Relaxed structures from a DFT study of the etch step (*O)2SiF(OH) + HF(g) + NH3(g) → (*O)SiF2(OH) + *OH + NH3(g) (HF breaking the Si-O back bond, with NH3 as the proton's relay) on α-quartz SiO2(0001) with 9.7 geminal silanols per nm²

They can include metastable forms and reference structures, such as a clean host or a free molecule. Learned potentials proposed many of the starting structures, and made any amorphous part.

A slab (F2H31NO83Si35), relaxed in r2SCAN+rVV10 with the first 56 atoms held:
152
Lattice="12.8783 0 0 -6.4392 11.153 0 0 0 27.5" pbc="T T F"
O 4.898 0.035 6
H 0.004 0.703 6.009
O 0.299 1.628 6
H 8.283 2.296 6.009
O 8.578 3.221 6
H 3.683 3.89 6.009
O 3.978 4.815 6
H -0.916 5.483 6.009
O -0.621 6.408 6
H 7.363 7.076 6.009
O 7.658 8.001 6
H 2.764 8.669 6.009
O 3.058 9.595 6
H -1.836 10.263 6.009
H 6.634 0.006 6.192
H 2.035 1.599 6.192
H 10.314 3.192 6.192
H 5.714 4.786 6.192
H 1.115 6.379 6.192
H -3.484 7.972 6.192
H 4.794 9.565 6.192
O 7.541 0.274 6.441
O 2.942 1.867 6.441
O -1.658 3.46 6.441
O 6.621 5.053 6.441
O 2.022 6.647 6.441
O -2.578 8.24 6.441
O 5.701 9.833 6.441
Si 4.106 0.968 7.098
Si -0.493 2.562 7.098
Si 7.786 4.155 7.098
Si 3.187 5.748 7.098
Si -1.413 7.341 7.098
Si 6.866 8.935 7.098
Si 2.267 10.528 7.098
O 9.677 0.513 7.697
O 5.077 2.107 7.697
O 0.478 3.7 7.697
O 8.757 5.293 7.697
O 4.157 6.887 7.697
O -0.442 8.48 7.697
O -5.042 10.073 7.697
O -0.869 1.538 8.291
O 7.41 3.131 8.291
O 2.81 4.724 8.291
O -1.789 6.317 8.291
O 6.49 7.911 8.291
O 1.891 9.504 8.291
O -2.709 11.097 8.291
Si 10.744 0.739 8.89
Si 6.144 2.333 8.89
Si 1.545 3.926 8.89
Si -3.054 5.519 8.89
Si 5.225 7.113 8.89
Si 0.625 8.706 8.89
Si -3.974 10.299 8.89
O 6.627 0.909 9.469
O 2.026 2.516 9.507
O 10.293 4.103 9.497
O 5.693 5.691 9.486
O 1.091 7.285 9.485
O -3.494 8.887 9.496
O 4.805 10.472 9.464
O 10.061 1.567 10.091
O 5.464 3.158 10.097
O 0.855 4.768 10.09
O 9.151 6.37 10.097
O 4.537 7.946 10.088
O -0.061 9.535 10.092
O -4.659 11.136 10.091
Si 1.733 1.472 10.707
Si 10.011 3.058 10.699
Si 5.414 4.654 10.693
Si 0.822 6.261 10.704
Si -3.762 7.862 10.716
Si 4.49 9.447 10.671
Si -0.112 11.034 10.678
O 4.858 0.101 11.306
O 8.54 3.251 11.34
O 3.019 9.693 11.282
O 0.268 1.683 11.354
O 3.956 4.845 11.358
O -0.61 6.493 11.417
O 7.674 8.107 11.408
O 7.435 0.112 11.83
O -1.743 3.284 11.84
O 6.551 4.887 11.819
O 1.978 6.496 11.808
O -2.622 8.101 11.843
O 5.598 9.664 11.826
O 2.851 1.675 11.863
Si 2.331 10.597 12.434
Si 4.165 0.97 12.476
Si -0.443 2.586 12.492
Si 7.843 4.178 12.465
Si 3.262 5.792 12.471
Si -1.329 7.423 12.534
Si 6.901 9.015 12.506
O 9.807 0.572 12.93
O 5.221 2.052 13.029
O 0.622 3.686 13.004
O 8.934 5.257 12.963
O 4.354 6.861 12.975
O -0.288 8.514 13.095
O -4.988 10.171 13.051
O 3.758 0.038 13.736
O 1.962 9.7 13.718
O -0.875 1.723 13.785
O 7.396 3.342 13.771
O 2.798 4.959 13.777
O -1.825 6.56 13.812
O 6.481 8.143 13.8
Si 10.719 0.847 14.25
Si 6.166 2.427 14.292
Si 1.547 4.069 14.275
Si -3.04 5.599 14.26
Si 5.251 7.209 14.281
Si 0.73 8.844 14.325
Si -3.967 10.391 14.277
O 4.9 10.697 14.942
O 6.929 1.207 15.018
O 2.315 2.828 14.989
O -2.285 4.368 14.98
O 6.04 5.955 14.951
O 1.466 7.544 14.959
H -3.846 8.184 14.994
H 10.202 3.479 15.14
O -3.496 9.091 15.078
H 4.459 9.853 15.134
H 6.581 0.311 15.239
O 9.827 1.797 15.249
H 5.63 5.09 15.157
H 7.892 6.223 15.194
H 1.014 6.715 15.207
F 1.757 0.192 15.341
H 8.872 1.599 15.269
H 1.862 2.021 15.265
H 4.302 3.175 15.282
O 5.259 3.348 15.3
H -0.327 4.767 15.278
O 0.63 4.946 15.303
O 8.847 6.43 15.282
H 3.344 7.81 15.284
O 4.298 8.016 15.327
O -0.013 9.773 15.421
H -0.391 9.309 16.218
H -3.512 7.209 17.215
F -0.835 8.407 17.391
H -3.703 8.812 17.417
H -1.878 8.222 17.572
N -3.203 8.003 17.771
H -3.455 7.852 18.739

A slab (F2H31NO83Si35), relaxed in r2SCAN+rVV10 with the first 56 atoms held:
152
Lattice="12.8783 0 0 -6.4392 11.153 0 0 0 27.5" pbc="T T F"
O 4.898 0.035 6
H 0.004 0.703 6.009
O 0.299 1.628 6
H 8.283 2.296 6.009
O 8.578 3.221 6
H 3.683 3.89 6.009
O 3.978 4.815 6
H -0.916 5.483 6.009
O -0.621 6.408 6
H 7.363 7.076 6.009
O 7.658 8.001 6
H 2.764 8.669 6.009
O 3.058 9.595 6
H -1.836 10.263 6.009
H 6.634 0.006 6.192
H 2.035 1.599 6.192
H 10.314 3.192 6.192
H 5.714 4.786 6.192
H 1.115 6.379 6.192
H -3.484 7.972 6.192
H 4.794 9.565 6.192
O 7.541 0.274 6.441
O 2.942 1.867 6.441
O -1.658 3.46 6.441
O 6.621 5.053 6.441
O 2.022 6.647 6.441
O -2.578 8.24 6.441
O 5.701 9.833 6.441
Si 4.106 0.968 7.098
Si -0.493 2.562 7.098
Si 7.786 4.155 7.098
Si 3.187 5.748 7.098
Si -1.413 7.341 7.098
Si 6.866 8.935 7.098
Si 2.267 10.528 7.098
O 9.677 0.513 7.697
O 5.077 2.107 7.697
O 0.478 3.7 7.697
O 8.757 5.293 7.697
O 4.157 6.887 7.697
O -0.442 8.48 7.697
O -5.042 10.073 7.697
O -0.869 1.538 8.291
O 7.41 3.131 8.291
O 2.81 4.724 8.291
O -1.789 6.317 8.291
O 6.49 7.911 8.291
O 1.891 9.504 8.291
O -2.709 11.097 8.291
Si 10.744 0.739 8.89
Si 6.144 2.333 8.89
Si 1.545 3.926 8.89
Si -3.054 5.519 8.89
Si 5.225 7.113 8.89
Si 0.625 8.706 8.89
Si -3.974 10.299 8.89
O 6.632 0.908 9.461
O 2.021 2.504 9.476
O 10.302 4.107 9.496
O 5.708 5.697 9.488
O 1.091 7.283 9.484
O -3.517 8.877 9.491
O 4.788 10.483 9.502
O 10.043 1.583 10.081
O 5.49 3.167 10.106
O 0.85 4.751 10.089
O 9.14 6.361 10.096
O 4.551 7.954 10.094
O -0.068 9.534 10.086
O -4.643 11.131 10.101
Si 1.739 1.476 10.688
Si 10.023 3.072 10.707
Si 5.451 4.666 10.707
Si 0.796 6.245 10.687
Si -3.779 7.852 10.713
Si 4.512 9.444 10.709
Si -0.111 11.033 10.667
O 4.861 0.116 11.294
O 0.282 1.66 11.348
O 3.979 4.86 11.348
O 8.591 3.327 11.407
O -0.656 6.453 11.357
O 7.663 8.076 11.424
O 3.047 9.656 11.363
O 7.441 0.097 11.816
O 2.869 1.73 11.819
O -1.703 3.267 11.822
O 6.579 4.92 11.838
O 1.934 6.46 11.813
O -2.629 8.1 11.823
O 5.642 9.673 11.847
Si 4.189 1.044 12.43
Si 3.251 5.792 12.447
Si -0.42 2.567 12.489
Si 7.881 4.256 12.534
Si -1.345 7.389 12.487
Si 6.924 8.981 12.544
Si 2.314 10.586 12.463
O 4.288 6.922 12.934
O 9.787 0.567 12.954
O 5.261 2.121 12.954
O 0.666 3.643 12.999
O -0.253 8.479 12.968
O 8.931 5.345 13.092
O -4.912 10.085 13.109
O 3.773 0.165 13.722
O -0.841 1.659 13.765
O 7.408 3.372 13.801
O 2.831 4.947 13.764
O -1.773 6.573 13.803
O 6.431 8.127 13.825
O 1.901 9.742 13.783
Si 10.722 0.85 14.243
Si 6.17 2.448 14.261
Si 1.578 4.061 14.265
Si -2.902 5.532 14.34
Si 5.191 7.183 14.256
Si 0.652 8.828 14.264
Si -3.854 10.398 14.284
O -1.988 4.217 14.662
O 6.919 1.185 14.941
O 2.333 2.819 15.002
O 5.845 5.912 14.962
O 1.404 7.573 14.967
O -3.137 9.177 15.031
H 4.368 9.811 14.953
O 4.841 10.666 14.967
H 6.503 0.326 15.149
H 10.454 3.439 15.061
H 5.454 5.036 15.137
H -0.31 4.744 15.184
H 0.984 6.707 15.151
H 3.272 7.83 15.235
H 8.919 1.661 15.283
O 9.883 1.789 15.285
H 1.865 2.019 15.268
H 4.264 3.081 15.257
O 5.216 3.28 15.298
O 0.648 4.949 15.268
O 4.225 8.051 15.284
H -1.222 9.493 15.297
O -0.268 9.704 15.292
F 1.759 0.101 15.366
O 9.271 5.914 15.711
H -3.706 8.693 15.718
H 8.707 6.677 15.947
H 5.975 10.052 16.442
F 8.199 8.08 16.608
H 7.084 8.726 16.865
H 5.329 8.649 16.96
N 6.122 9.277 17.097
H 6.134 9.624 18.048

A slab (F2H31NO83Si35), relaxed in r2SCAN+rVV10 with the first 56 atoms held:
152
Lattice="12.8783 0 0 -6.4392 11.153 0 0 0 27.5" pbc="T T F"
O 4.898 0.035 6
H 0.004 0.703 6.009
O 0.299 1.628 6
H 8.283 2.296 6.009
O 8.578 3.221 6
H 3.683 3.89 6.009
O 3.978 4.815 6
H -0.916 5.483 6.009
O -0.621 6.408 6
H 7.363 7.076 6.009
O 7.658 8.001 6
H 2.764 8.669 6.009
O 3.058 9.595 6
H -1.836 10.263 6.009
H 6.634 0.006 6.192
H 2.035 1.599 6.192
H 10.314 3.192 6.192
H 5.714 4.786 6.192
H 1.115 6.379 6.192
H -3.484 7.972 6.192
H 4.794 9.565 6.192
O 7.541 0.274 6.441
O 2.942 1.867 6.441
O -1.658 3.46 6.441
O 6.621 5.053 6.441
O 2.022 6.647 6.441
O -2.578 8.24 6.441
O 5.701 9.833 6.441
Si 4.106 0.968 7.098
Si -0.493 2.562 7.098
Si 7.786 4.155 7.098
Si 3.187 5.748 7.098
Si -1.413 7.341 7.098
Si 6.866 8.935 7.098
Si 2.267 10.528 7.098
O 9.677 0.513 7.697
O 5.077 2.107 7.697
O 0.478 3.7 7.697
O 8.757 5.293 7.697
O 4.157 6.887 7.697
O -0.442 8.48 7.697
O -5.042 10.073 7.697
O -0.869 1.538 8.291
O 7.41 3.131 8.291
O 2.81 4.724 8.291
O -1.789 6.317 8.291
O 6.49 7.911 8.291
O 1.891 9.504 8.291
O -2.709 11.097 8.291
Si 10.744 0.739 8.89
Si 6.144 2.333 8.89
Si 1.545 3.926 8.89
Si -3.054 5.519 8.89
Si 5.225 7.113 8.89
Si 0.625 8.706 8.89
Si -3.974 10.299 8.89
O 6.622 0.907 9.467
O 2.011 2.506 9.49
O 10.296 4.108 9.508
O 5.703 5.691 9.476
O 1.1 7.285 9.477
O -3.504 8.882 9.489
O 4.786 10.475 9.486
O 10.065 1.577 10.092
O 5.469 3.161 10.097
O 0.865 4.76 10.094
O 9.138 6.364 10.091
O 4.556 7.95 10.099
O -0.067 9.533 10.089
O -4.654 11.133 10.097
Si 1.733 1.475 10.704
Si 10.028 3.064 10.716
Si 5.427 4.66 10.688
Si 0.824 6.255 10.691
Si -3.771 7.854 10.707
Si 4.513 9.446 10.701
Si -0.112 11.032 10.676
O 4.868 0.105 11.327
O 3.964 4.866 11.337
O 0.284 1.677 11.383
O 8.568 3.264 11.382
O -0.628 6.464 11.362
O 7.671 8.085 11.412
O 3.052 9.66 11.36
O 7.452 0.105 11.812
O 2.87 1.71 11.832
O -1.715 3.285 11.846
O 6.563 4.896 11.813
O 1.967 6.497 11.808
O -2.621 8.09 11.82
O 5.647 9.687 11.832
Si 4.182 1.029 12.461
Si -0.421 2.59 12.521
Si 7.855 4.206 12.486
Si 3.264 5.799 12.455
Si -1.327 7.397 12.483
Si 6.938 9.011 12.519
Si 2.327 10.598 12.46
O 9.799 0.577 12.949
O 5.245 2.123 12.973
O 0.644 3.679 13.044
O 8.929 5.297 12.99
O 4.346 6.883 12.957
O -0.251 8.483 12.994
O -4.89 10.111 13.07
O 3.779 0.158 13.764
O -0.887 1.722 13.803
O 7.388 3.391 13.802
O 2.823 4.954 13.755
O -1.777 6.551 13.783
O 6.469 8.167 13.815
O 1.908 9.764 13.781
Si 10.69 0.888 14.267
Si 6.135 2.485 14.28
Si 1.574 4.087 14.314
Si -3.021 5.644 14.274
Si 5.225 7.238 14.272
Si 0.672 8.847 14.276
Si -3.845 10.355 14.277
O -3.081 9.072 14.885
O 6.876 1.238 14.999
O -2.29 4.406 15.002
O 5.974 5.997 14.989
O 1.424 7.603 14.984
O 4.809 10.738 15.035
O 2.284 2.867 15.094
H -3.51 8.216 15.105
H 4.415 9.842 15.064
H 6.479 0.363 15.176
H 10.182 3.529 15.175
H 5.563 5.127 15.174
H 1.017 6.725 15.163
H 3.306 7.877 15.243
H 8.842 1.65 15.27
O 9.796 1.844 15.255
H 4.241 3.188 15.284
O 5.2 3.378 15.279
H -0.28 4.819 15.334
O 0.662 5.051 15.275
H 7.98 6.376 15.261
O 8.937 6.555 15.282
O 4.257 8.102 15.269
H -1.199 9.511 15.28
O -0.25 9.734 15.296
F -4.638 11.067 15.445
H 1.786 2.514 15.887
H 5.845 10.96 16.653
F 0.896 2.269 17.114
H 0.448 1.297 17.296
N 12.765 0.096 17.508
H -5.834 10.566 17.712
H 12.096 0.096 18.268

A slab (F2H28O83Si35), relaxed in r2SCAN+rVV10 with the first 56 atoms held:
148
Lattice="12.8783 0 0 -6.4392 11.153 0 0 0 27.5" pbc="T T F"
O 4.898 0.035 6
H 0.004 0.703 6.009
O 0.299 1.628 6
H 8.283 2.296 6.009
O 8.578 3.221 6
H 3.683 3.89 6.009
O 3.978 4.815 6
H -0.916 5.483 6.009
O -0.621 6.408 6
H 7.363 7.076 6.009
O 7.658 8.001 6
H 2.764 8.669 6.009
O 3.058 9.595 6
H -1.836 10.263 6.009
H 6.634 0.006 6.192
H 2.035 1.599 6.192
H 10.314 3.192 6.192
H 5.714 4.786 6.192
H 1.115 6.379 6.192
H -3.484 7.972 6.192
H 4.794 9.565 6.192
O 7.541 0.274 6.441
O 2.942 1.867 6.441
O -1.658 3.46 6.441
O 6.621 5.053 6.441
O 2.022 6.647 6.441
O -2.578 8.24 6.441
O 5.701 9.833 6.441
Si 4.106 0.968 7.098
Si -0.493 2.562 7.098
Si 7.786 4.155 7.098
Si 3.187 5.748 7.098
Si -1.413 7.341 7.098
Si 6.866 8.935 7.098
Si 2.267 10.528 7.098
O 9.677 0.513 7.697
O 5.077 2.107 7.697
O 0.478 3.7 7.697
O 8.757 5.293 7.697
O 4.157 6.887 7.697
O -0.442 8.48 7.697
O -5.042 10.073 7.697
O -0.869 1.538 8.291
O 7.41 3.131 8.291
O 2.81 4.724 8.291
O -1.789 6.317 8.291
O 6.49 7.911 8.291
O 1.891 9.504 8.291
O -2.709 11.097 8.291
Si 10.744 0.739 8.89
Si 6.144 2.333 8.89
Si 1.545 3.926 8.89
Si -3.054 5.519 8.89
Si 5.225 7.113 8.89
Si 0.625 8.706 8.89
Si -3.974 10.299 8.89
O 6.629 0.909 9.47
O 2.038 2.525 9.527
O 10.296 4.105 9.494
O 5.702 5.697 9.493
O 1.118 7.294 9.489
O -3.481 8.888 9.485
O 4.782 10.47 9.476
O 10.052 1.576 10.085
O 5.478 3.162 10.103
O 0.855 4.769 10.084
O 9.145 6.379 10.096
O 4.487 7.933 10.064
O -0.063 9.538 10.092
O -4.66 11.139 10.084
Si 1.738 1.466 10.717
Si 10.002 3.066 10.696
Si 5.424 4.659 10.699
Si 0.841 6.259 10.696
Si -3.758 7.877 10.715
Si 4.427 9.426 10.658
Si -0.12 11.037 10.679
O 4.85 0.113 11.301
O 0.261 1.694 11.333
O 2.951 9.688 11.259
O 8.546 3.293 11.352
O 3.962 4.839 11.357
O -0.603 6.494 11.373
O 7.697 8.182 11.415
O 7.411 0.123 11.849
O -1.756 3.29 11.841
O 6.552 4.908 11.83
O 1.976 6.466 11.83
O -2.607 8.098 11.831
O 5.495 9.588 11.842
O 2.834 1.646 11.901
Si 2.316 10.607 12.43
Si 4.157 0.946 12.497
Si -0.447 2.598 12.468
Si 7.847 4.212 12.486
Si 3.265 5.76 12.489
Si -1.308 7.419 12.493
Si 6.859 9.042 12.502
O 9.817 0.567 12.906
O 0.602 3.71 12.981
O 8.911 5.298 13.021
O 4.341 6.829 13.015
O -0.257 8.512 13.046
O -5.142 10.305 13.001
O 5.184 2.053 13.071
O 1.97 9.727 13.742
H -5.593 10.828 13.676
O -2.615 11.097 13.719
O -0.855 1.72 13.764
O 7.393 3.339 13.763
O 2.81 4.883 13.775
O -1.755 6.548 13.779
O 6.485 8.138 13.788
Si 10.727 0.853 14.227
Si 6.175 2.427 14.299
Si 1.525 4.045 14.265
Si -3.031 5.692 14.283
Si 5.264 7.215 14.294
Si 0.763 8.801 14.276
O 1.516 7.496 14.873
O 4.947 10.709 14.898
O 6.974 1.191 14.976
O 2.204 2.752 14.989
O -2.329 4.449 15.045
O 6.05 5.982 14.992
H 1.068 6.661 15.116
H 4.527 9.856 15.112
H 8.884 1.596 15.249
O 9.837 1.797 15.226
H 10.159 3.559 15.167
H 5.651 5.122 15.22
Si -3.067 10.702 15.192
H 6.583 0.353 15.279
H -0.336 4.796 15.266
O 0.627 4.947 15.292
H 8.02 6.527 15.269
O 8.98 6.688 15.251
H 3.365 7.844 15.275
O 4.315 8.063 15.318
H 1.647 2.107 15.436
H 4.37 3.122 15.426
O 5.311 3.336 15.352
H -3.321 8.375 15.415
O -0.014 9.658 15.427
F -4.561 11.139 15.506
O -2.78 9.177 15.578
H -0.866 9.296 15.723
F 4.244 0.419 16.188

A slab (F2H28O83Si35), relaxed in r2SCAN+rVV10 with the first 56 atoms held:
148
Lattice="12.8783 0 0 -6.4392 11.153 0 0 0 27.5" pbc="T T F"
O 4.898 0.035 6
H 0.004 0.703 6.009
O 0.299 1.628 6
H 8.283 2.296 6.009
O 8.578 3.221 6
H 3.683 3.89 6.009
O 3.978 4.815 6
H -0.916 5.483 6.009
O -0.621 6.408 6
H 7.363 7.076 6.009
O 7.658 8.001 6
H 2.764 8.669 6.009
O 3.058 9.595 6
H -1.836 10.263 6.009
H 6.634 0.006 6.192
H 2.035 1.599 6.192
H 10.314 3.192 6.192
H 5.714 4.786 6.192
H 1.115 6.379 6.192
H -3.484 7.972 6.192
H 4.794 9.565 6.192
O 7.541 0.274 6.441
O 2.942 1.867 6.441
O -1.658 3.46 6.441
O 6.621 5.053 6.441
O 2.022 6.647 6.441
O -2.578 8.24 6.441
O 5.701 9.833 6.441
Si 4.106 0.968 7.098
Si -0.493 2.562 7.098
Si 7.786 4.155 7.098
Si 3.187 5.748 7.098
Si -1.413 7.341 7.098
Si 6.866 8.935 7.098
Si 2.267 10.528 7.098
O 9.677 0.513 7.697
O 5.077 2.107 7.697
O 0.478 3.7 7.697
O 8.757 5.293 7.697
O 4.157 6.887 7.697
O -0.442 8.48 7.697
O -5.042 10.073 7.697
O -0.869 1.538 8.291
O 7.41 3.131 8.291
O 2.81 4.724 8.291
O -1.789 6.317 8.291
O 6.49 7.911 8.291
O 1.891 9.504 8.291
O -2.709 11.097 8.291
Si 10.744 0.739 8.89
Si 6.144 2.333 8.89
Si 1.545 3.926 8.89
Si -3.054 5.519 8.89
Si 5.225 7.113 8.89
Si 0.625 8.706 8.89
Si -3.974 10.299 8.89
O 6.616 0.914 9.492
O 2.037 2.524 9.515
O 10.297 4.1 9.484
O 5.706 5.697 9.482
O 1.084 7.287 9.499
O -3.494 8.886 9.49
O 4.785 10.465 9.463
O 10.064 1.569 10.094
O 5.477 3.169 10.098
O 0.859 4.767 10.092
O 9.148 6.371 10.096
O 4.494 7.929 10.069
O -0.048 9.542 10.097
O -4.649 11.146 10.085
Si 1.777 1.475 10.71
Si 10.027 3.065 10.695
Si 5.445 4.665 10.698
Si 0.835 6.256 10.719
Si -3.746 7.865 10.719
Si 4.439 9.426 10.651
Si -0.104 11.033 10.703
O 2.97 9.679 11.264
O 4.873 0.071 11.358
O 0.32 1.642 11.403
O 8.582 3.279 11.375
O 3.995 4.858 11.377
O 7.705 8.137 11.429
O -0.585 6.471 11.457
O -1.692 3.289 11.799
O 6.595 4.92 11.802
O 2 6.483 11.817
O -2.584 8.095 11.814
O 5.528 9.607 11.816
O 7.447 0.12 11.856
O 2.887 1.666 11.872
Si 2.337 10.581 12.447
Si 4.183 0.954 12.52
Si -0.409 2.615 12.484
Si 7.883 4.232 12.484
Si 3.29 5.796 12.49
Si 6.876 9.033 12.485
Si -1.331 7.406 12.552
H 0.793 0.016 12.777
O 9.863 0.508 12.949
O -5.154 10.353 12.937
O 0.667 3.7 12.983
O 8.963 5.31 12.995
O 4.351 6.89 13.002
O 5.245 2.043 13.053
O -0.299 8.519 13.113
O 1.976 9.683 13.738
O 3.773 0.045 13.786
O -0.829 1.717 13.761
O 7.408 3.387 13.77
O 2.839 4.942 13.789
O 6.504 8.17 13.791
O -1.822 6.589 13.851
Si 10.782 0.825 14.252
Si 6.201 2.454 14.299
Si 1.583 4.053 14.276
Si -2.987 5.558 14.315
Si 5.279 7.242 14.289
Si 0.74 8.821 14.319
F -3.724 8.946 14.626
O -2.084 4.285 14.791
Si -3.537 10.481 14.921
O 5.093 10.713 14.92
O 7.014 1.248 15.006
O 2.311 2.783 14.976
O 6.023 5.984 14.973
O 1.45 7.532 14.984
H 10.37 3.477 15.137
H 4.676 9.857 15.149
H 6.67 0.358 15.224
H -0.304 4.745 15.23
H 5.613 5.124 15.188
H 1.026 6.668 15.165
H -5.728 10.984 15.236
H 8.924 1.571 15.269
O 9.889 1.714 15.286
H 1.844 1.983 15.272
H 4.327 3.151 15.309
O 5.28 3.338 15.323
O 0.655 4.938 15.285
H 3.405 7.901 15.319
O 4.354 8.117 15.318
H 8.03 6.199 15.375
O 0.037 9.806 15.418
O 1.606 0.122 15.477
O 8.978 6.077 15.531
H -0.825 9.625 15.81
F -2.545 10.468 16.174

A slab (F2H28O83Si35), relaxed in r2SCAN+rVV10 with the first 56 atoms held:
148
Lattice="12.8783 0 0 -6.4392 11.153 0 0 0 27.5" pbc="T T F"
O 4.898 0.035 6
H 0.004 0.703 6.009
O 0.299 1.628 6
H 8.283 2.296 6.009
O 8.578 3.221 6
H 3.683 3.89 6.009
O 3.978 4.815 6
H -0.916 5.483 6.009
O -0.621 6.408 6
H 7.363 7.076 6.009
O 7.658 8.001 6
H 2.764 8.669 6.009
O 3.058 9.595 6
H -1.836 10.263 6.009
H 6.634 0.006 6.192
H 2.035 1.599 6.192
H 10.314 3.192 6.192
H 5.714 4.786 6.192
H 1.115 6.379 6.192
H -3.484 7.972 6.192
H 4.794 9.565 6.192
O 7.541 0.274 6.441
O 2.942 1.867 6.441
O -1.658 3.46 6.441
O 6.621 5.053 6.441
O 2.022 6.647 6.441
O -2.578 8.24 6.441
O 5.701 9.833 6.441
Si 4.106 0.968 7.098
Si -0.493 2.562 7.098
Si 7.786 4.155 7.098
Si 3.187 5.748 7.098
Si -1.413 7.341 7.098
Si 6.866 8.935 7.098
Si 2.267 10.528 7.098
O 9.677 0.513 7.697
O 5.077 2.107 7.697
O 0.478 3.7 7.697
O 8.757 5.293 7.697
O 4.157 6.887 7.697
O -0.442 8.48 7.697
O -5.042 10.073 7.697
O -0.869 1.538 8.291
O 7.41 3.131 8.291
O 2.81 4.724 8.291
O -1.789 6.317 8.291
O 6.49 7.911 8.291
O 1.891 9.504 8.291
O -2.709 11.097 8.291
Si 10.744 0.739 8.89
Si 6.144 2.333 8.89
Si 1.545 3.926 8.89
Si -3.054 5.519 8.89
Si 5.225 7.113 8.89
Si 0.625 8.706 8.89
Si -3.974 10.299 8.89
O 6.628 0.909 9.469
O 2.035 2.527 9.53
O 10.297 4.101 9.486
O 5.697 5.694 9.489
O 1.123 7.297 9.488
O -3.504 8.882 9.494
O 4.788 10.47 9.466
O 10.05 1.574 10.086
O 5.477 3.159 10.106
O 0.846 4.775 10.077
O 9.151 6.36 10.102
O 4.506 7.939 10.073
O -0.064 9.54 10.093
O -4.648 11.143 10.088
Si 1.734 1.47 10.721
Si 10.007 3.067 10.695
Si 5.42 4.659 10.699
Si 0.83 6.263 10.693
Si -3.791 7.853 10.708
Si 4.45 9.437 10.662
Si -0.105 11.039 10.682
O 4.87 0.124 11.323
O 0.262 1.686 11.343
O 2.977 9.696 11.27
O 8.553 3.304 11.356
O 3.957 4.842 11.358
O -0.622 6.529 11.351
O 7.638 8.08 11.382
O 7.431 0.129 11.842
O -1.748 3.289 11.833
O 6.548 4.905 11.83
O 1.959 6.459 11.835
O -2.656 8.113 11.844
O 5.531 9.63 11.833
O 2.847 1.654 11.893
Si 2.332 10.612 12.438
Si 4.165 0.964 12.505
Si -0.448 2.59 12.478
Si 7.848 4.219 12.489
Si 3.257 5.762 12.491
Si -1.329 7.441 12.481
Si 6.873 9.017 12.473
H -4.115 10.138 12.837
O 9.821 0.572 12.931
O -5.068 10.249 12.914
O 0.605 3.712 12.967
O 8.901 5.313 13.03
O 4.331 6.838 13.008
O -0.291 8.546 13.034
O 5.172 2.04 13.14
O 1.962 9.718 13.732
O -2.682 11.063 13.683
O -0.871 1.748 13.787
O 7.391 3.345 13.764
O 2.81 4.885 13.779
O -1.757 6.56 13.764
O 6.468 8.164 13.781
Si 10.714 0.887 14.261
Si 6.191 2.439 14.34
Si 1.521 4.04 14.257
Si -3.037 5.72 14.287
Si 5.252 7.233 14.287
Si 0.744 8.808 14.262
O 1.475 7.491 14.85
O 6.998 1.208 15.011
O 2.186 2.739 14.975
O 6.052 6.005 14.981
O 4.857 10.761 15.015
O -2.353 4.49 15.076
H 1.031 6.65 15.087
H 4.463 9.883 15.146
O 9.822 1.886 15.209
H 10.151 3.585 15.168
H 5.656 5.15 15.229
O -3.895 6.751 15.231
Si -3.069 10.745 15.212
H 6.616 0.362 15.305
H 8.877 1.659 15.272
H 1.616 2.037 15.308
H -0.339 4.79 15.27
O 0.623 4.951 15.278
H 8.025 6.591 15.262
H 3.347 7.842 15.265
O 4.294 8.067 15.312
O 5.342 3.362 15.392
O -0.015 9.678 15.417
H 4.408 3.134 15.498
H -3.308 8.419 15.462
F 1.899 0.027 15.563
O -2.765 9.226 15.607
H -0.865 9.324 15.726
F 4.306 0.494 16.112
